Relaxed surfaces of C5Ta8Nb2Hg4 (P-3m1)

Miller indices refer to the conventional cell with roughly a = 3.1 Å, c = 35.7 Å. A slab's termination, or an adsorbate's site, needn't be the most stable one. Unless it was free, the lattice is the bulk crystal's, which may come from another functional.

A (01-16) slab (25 C, 20 Hg, 10 Nb and 40 Ta atoms), relaxed in r2SCAN with the first 36 atoms held:
95
Lattice="3.1225 0 0 0 39.2646 0 0 0 27.7585" pbc="T T F"
Ta 1.561 7.489 11.606
Hg 1.561 16.052 11.68
Hg 0 22.494 11.726
Ta 0 4.883 11.799
C 0 8.982 11.918
Nb 1.561 10.486 12.226
Nb 0 25.426 12.375
C 1.561 26.93 12.683
Ta 1.561 31.03 12.802
Hg 1.561 13.418 12.875
Hg 0 19.861 12.921
Ta 0 28.423 12.995
C 0 32.537 13.108
Ta 0 36.637 13.227
Ta 1.561 34.045 13.413
C 1.561 38.147 13.532
Ta 1.561 2.985 13.65
Ta 0 0.392 13.836
C 0 4.493 13.955
Ta 0 8.606 14.068
Hg 0 17.169 14.142
Hg 1.561 23.611 14.188
Ta 1.561 6 14.261
C 1.561 10.1 14.381
Nb 0 11.603 14.688
Nb 1.561 26.544 14.838
C 0 28.047 15.145
Hg 0 14.536 15.337
Ta 0 32.147 15.264
Hg 1.561 20.978 15.383
Ta 1.561 29.541 15.457
C 1.561 33.654 15.57
Ta 1.561 37.755 15.689
Ta 0 35.163 15.876
C 0 0 15.994
Ta 0 4.102 16.112
Nb 0 23.388 7.641
C 1.561 24.841 7.63
Hg 1.561 11.035 8.012
Ta 1.561 28.876 8.045
Ta 0 26.234 8.138
C 0 30.355 8.079
Ta 1.561 31.788 8.543
Ta 0 34.433 8.454
C 1.561 35.92 8.506
Ta 1.561 0.747 8.875
C 0 2.229 8.929
Hg 1.561 21.204 8.887
Ta 0 37.363 8.962
Hg 0 14.938 9.08
Ta 0 6.295 9.278
Ta 1.561 3.67 9.38
C 1.561 7.753 9.381
Nb 0 9.215 9.728
Nb 1.561 24.314 9.9
Hg 1.561 18.637 10.183
C 0 25.843 10.24
Hg 0 12.29 10.415
Ta 0 29.931 10.374
Ta 1.561 27.335 10.558
C 1.561 31.442 10.663
Ta 1.561 35.525 10.798
Ta 0 32.952 10.965
C 0 37.036 11.084
Ta 0 1.857 11.226
Ta 1.561 38.55 11.386
C 1.561 3.367 11.505
Ta 1.561 1.513 16.269
C 1.561 5.603 16.405
Ta 1.561 9.703 16.507
Hg 0 24.726 16.63
Ta 0 7.111 16.694
C 0 11.195 16.824
Hg 1.561 18.349 16.8
Nb 1.561 12.723 17.168
Nb 0 27.807 17.34
C 1.561 29.271 17.685
Ta 1.561 33.352 17.699
Ta 0 30.726 17.79
Hg 0 22.133 17.986
Ta 0 38.939 18.114
C 0 34.795 18.16
Ta 1.561 36.282 18.207
Hg 1.561 15.882 18.292
Ta 1.561 5.254 18.529
C 1.561 1.12 18.565
Ta 0 2.608 18.616
Ta 0 10.804 18.926
C 0 6.686 18.991
Ta 1.561 8.165 19.024
Hg 1.561 25.995 19.074
C 1.561 12.195 19.436
Nb 0 13.65 19.426
Hg 0 19.412 19.548
Hg 1.561 23.405 20.508

A (01-16) slab (25 C, 20 Hg, 10 Nb and 40 Ta atoms), relaxed in r2SCAN with the first 35 atoms held:
95
Lattice="3.1225 0 0 0 39.2646 0 0 0 27.0631" pbc="T T F"
Ta 1.561 38.54 11.374
C 1.561 3.375 11.493
Ta 1.561 7.489 11.606
Hg 1.561 16.052 11.68
Hg 0 22.494 11.726
Ta 0 4.883 11.799
C 0 8.982 11.918
Nb 1.561 10.486 12.226
Nb 0 25.426 12.375
C 1.561 26.93 12.683
Ta 1.561 31.03 12.802
Hg 1.561 13.418 12.875
Hg 0 19.861 12.921
Ta 0 28.423 12.995
C 0 32.537 13.108
Ta 0 36.637 13.227
Ta 1.561 34.045 13.413
C 1.561 38.147 13.532
Ta 1.561 2.985 13.65
Ta 0 0.392 13.836
C 0 4.493 13.955
Ta 0 8.606 14.068
Hg 0 17.169 14.142
Hg 1.561 23.611 14.188
Ta 1.561 6 14.261
C 1.561 10.1 14.381
Nb 0 11.603 14.688
Nb 1.561 26.544 14.838
C 0 28.047 15.145
Hg 0 14.536 15.337
Ta 0 32.147 15.264
Hg 1.561 20.978 15.383
Ta 1.561 29.541 15.457
C 1.561 33.654 15.57
Ta 1.561 37.755 15.689
Hg 0 17.622 7.595
Nb 0 23.392 7.63
C 1.561 24.845 7.626
Hg 1.561 11.014 7.999
Ta 1.561 28.876 8.045
Ta 0 26.236 8.138
C 0 30.354 8.079
Ta 1.561 31.786 8.544
Ta 0 34.428 8.45
C 1.561 35.915 8.5
Hg 1.561 21.159 8.767
Ta 1.561 0.745 8.872
C 0 2.227 8.925
Hg 0 14.861 9.046
Ta 0 37.358 8.955
Ta 0 6.296 9.276
Ta 1.561 3.669 9.372
C 1.561 7.754 9.379
Nb 0 9.214 9.731
Nb 1.561 24.31 9.893
C 0 25.839 10.239
Hg 1.561 18.706 10.294
Hg 0 12.293 10.415
Ta 0 29.929 10.375
Ta 1.561 27.332 10.558
C 1.561 31.44 10.663
Ta 1.561 35.521 10.795
Ta 0 32.95 10.966
C 0 37.029 11.079
Ta 0 1.858 11.225
Ta 0 35.172 15.839
C 0 0 15.984
Ta 0 4.08 16.097
Ta 1.561 1.509 16.268
C 1.561 5.589 16.4
Ta 1.561 9.697 16.505
Hg 0 24.737 16.648
Ta 0 7.101 16.689
C 0 11.191 16.824
Hg 1.561 18.324 16.769
Nb 1.561 12.72 17.17
Nb 0 27.815 17.332
C 1.561 29.275 17.684
Ta 1.561 33.36 17.691
Ta 0 30.734 17.787
Hg 0 22.169 18.018
C 0 34.802 18.139
Ta 0 38.936 18.108
Ta 1.561 36.285 18.191
Hg 1.561 15.871 18.296
Ta 1.561 5.244 18.519
C 1.561 1.115 18.563
Ta 0 2.602 18.613
Ta 0 10.794 18.925
C 0 6.676 18.984
Ta 1.561 8.154 19.018
Hg 1.561 26.016 19.064
C 1.561 12.184 19.438
Nb 0 13.638 19.433
Hg 0 19.408 19.468
